Relaxed crystal structures

Pd5Cu2Ga (P4/mmm), relaxed in r2SCAN:
{"group": "P4/mmm", "cell": {"a": 4.302, "c": 6.026}, "sites": [["Ga", "1a", 0, 0, 0], ["Pd", "1c", 0.5, 0.5, 0], ["Pd", "4i", 0, 0.5, 0.259], ["Cu", "1b", 0, 0, 0.5], ["Cu", "1d", 0.5, 0.5, 0.5]]}

Pd5Cu2In (P4/mmm), relaxed in r2SCAN:
{"group": "P4/mmm", "cell": {"a": 4.149, "c": 6.788}, "sites": [["In", "1a", 0, 0, 0], ["Pd", "1c", 0.5, 0.5, 0], ["Pd", "4i", 0, 0.5, 0.2742], ["Cu", "1b", 0, 0, 0.5], ["Cu", "1d", 0.5, 0.5, 0.5]]}

Pd5Cu2Ge (Pbam), relaxed in r2SCAN:
{"group": "Pbam", "cell": {"a": 5.318, "b": 10.261, "c": 4.11}, "sites": [["Pd", "2a", 0, 0, 0], ["Pd", "4g", 0.1045, 0.2663, 0], ["Pd", "4h", 0.1754, 0.608, 0.5], ["Cu", "4h", 0.1587, 0.862, 0.5], ["Ge", "2c", 0, 0.5, 0]]}

Pd5Cu2Si (Pbam), relaxed in r2SCAN:
{"group": "Pbam", "cell": {"a": 5.284, "b": 10.125, "c": 4.093}, "sites": [["Pd", "2a", 0, 0, 0], ["Pd", "4g", 0.1065, 0.2719, 0], ["Pd", "4h", 0.1706, 0.6049, 0.5], ["Cu", "4h", 0.1546, 0.8617, 0.5], ["Si", "2c", 0, 0.5, 0]]}

PtCu2Au5 (P4/mmm), relaxed in r2SCAN:
{"group": "P4/mmm", "cell": {"a": 3.97, "c": 8.023}, "sites": [["Cu", "1a", 0, 0, 0], ["Pt", "1c", 0.5, 0.5, 0], ["Au", "4i", 0, 0.5, 0.2466], ["Cu", "1b", 0, 0, 0.5], ["Au", "1d", 0.5, 0.5, 0.5]]}

NiCu2Au5 (P4/mmm), relaxed in r2SCAN:
{"group": "P4/mmm", "cell": {"a": 3.996, "c": 7.602}, "sites": [["Cu", "1a", 0, 0, 0], ["Ni", "1c", 0.5, 0.5, 0], ["Au", "4i", 0, 0.5, 0.2332], ["Cu", "1b", 0, 0, 0.5], ["Au", "1d", 0.5, 0.5, 0.5]]}

PtCu2Ag5 (P4/mmm), relaxed in r2SCAN:
{"group": "P4/mmm", "cell": {"a": 3.937, "c": 8.041}, "sites": [["Cu", "1a", 0, 0, 0], ["Pt", "1c", 0.5, 0.5, 0], ["Ag", "4i", 0, 0.5, 0.2477], ["Cu", "1b", 0, 0, 0.5], ["Ag", "1d", 0.5, 0.5, 0.5]]}

IrCu2Zn5 (P4/mmm), relaxed in r2SCAN:
{"group": "P4/mmm", "cell": {"a": 3.722, "c": 7.531}, "sites": [["Ir", "1a", 0, 0, 0], ["Zn", "1c", 0.5, 0.5, 0], ["Zn", "4i", 0, 0.5, 0.2591], ["Cu", "1b", 0, 0, 0.5], ["Cu", "1d", 0.5, 0.5, 0.5]]}

IrCuZn6 (P4/mmm), relaxed in r2SCAN:
{"group": "P4/mmm", "cell": {"a": 3.693, "c": 7.853}, "sites": [["Ir", "1a", 0, 0, 0], ["Zn", "1c", 0.5, 0.5, 0], ["Zn", "4i", 0, 0.5, 0.2513], ["Zn", "1b", 0, 0, 0.5], ["Cu", "1d", 0.5, 0.5, 0.5]]}

NiCu2Au5 (P4/mmm), relaxed in r2SCAN:
{"group": "P4/mmm", "cell": {"a": 2.867, "c": 14.781}, "sites": [["Ni", "1a", 0, 0, 0], ["Au", "2h", 0.5, 0.5, 0.1155], ["Au", "2g", 0, 0, 0.2619], ["Cu", "2h", 0.5, 0.5, 0.3802], ["Au", "1b", 0, 0, 0.5]]}

NiCu2Au5 (Pbam), relaxed in r2SCAN:
{"group": "Pbam", "cell": {"a": 5.524, "b": 11, "c": 3.999}, "sites": [["Au", "2a", 0, 0, 0], ["Au", "4g", 0.0449, 0.2591, 0], ["Au", "4h", 0.2115, 0.6128, 0.5], ["Cu", "4h", 0.2188, 0.8728, 0.5], ["Ni", "2c", 0, 0.5, 0]]}
